Relaxed crystal structures

CsInCl2F2 (P4/mmm), relaxed in HSE06:
{"group": "P4/mmm", "cell": {"a": 4.248, "c": 8.56}, "sites": [["Cs", "1a", 0, 0, 0], ["In", "1d", 0.5, 0.5, 0.5], ["Cl", "2h", 0.5, 0.5, 0.2124], ["F", "2e", 0, 0.5, 0.5]]}

CsInF4 (P4/mmm), relaxed in HSE06:
{"group": "P4/mmm", "cell": {"a": 4.192, "c": 6.895}, "sites": [["Cs", "1a", 0, 0, 0], ["In", "1d", 0.5, 0.5, 0.5], ["F", "2h", 0.5, 0.5, 0.2063], ["F", "2e", 0, 0.5, 0.5]]}

CsLuInF7 (Amm2), relaxed in HSE06:
{"group": "Amm2", "cell": {"a": 4.281, "b": 6.806, "c": 11.398}, "sites": [["Cs", "2b", 0.5, 0, 0.5], ["In", "2a", 0, 0, 0.8086], ["Lu", "2a", 0, 0, 0.1891], ["F", "2a", 0, 0, -0.0034], ["F", "2b", 0.5, 0, 0.8035], ["F", "2b", 0.5, 0, 0.1963], ["F", "4d", 0, 0.3062, 0.8493], ["F", "4d", 0, 0.3148, 0.1507]]}

CsBiInF7 (Amm2), relaxed in HSE06:
{"group": "Amm2", "cell": {"a": 4.373, "b": 7.033, "c": 11.661}, "sites": [["Cs", "2b", 0.5, 0, 0.5], ["In", "2a", 0, 0, 0.8055], ["Bi", "2a", 0, 0, 0.1914], ["F", "2a", 0, 0, 0.985], ["F", "2b", 0.5, 0, 0.799], ["F", "2b", 0.5, 0, 0.2252], ["F", "4d", 0, 0.3018, 0.8491], ["F", "4d", 0, 0.3232, 0.1521]]}

CsInHfF6 (P3m1), relaxed in HSE06:
{"group": "P3m1", "cell": {"a": 6.412, "c": 4.992}, "sites": [["Hf", "1a", 0, 0, 0], ["Cs", "1b", "1/3", "2/3", 0.699], ["In", "1c", "2/3", "1/3", 0.4307], ["F", "3d", 0.1511, 0.8489, 0.2122], ["F", "3d", 0.8505, 0.1495, 0.7639]]}

CsZn2InF6 (Fm-3m), relaxed in HSE06:
{"group": "Fm-3m", "cell": {"a": 8.401}, "sites": [["Cs", "4a", 0, 0, 0], ["In", "4b", 0.5, 0.5, 0.5], ["Zn", "8c", 0.25, 0.25, 0.25], ["F", "24d", 0, 0.25, 0.25]]}
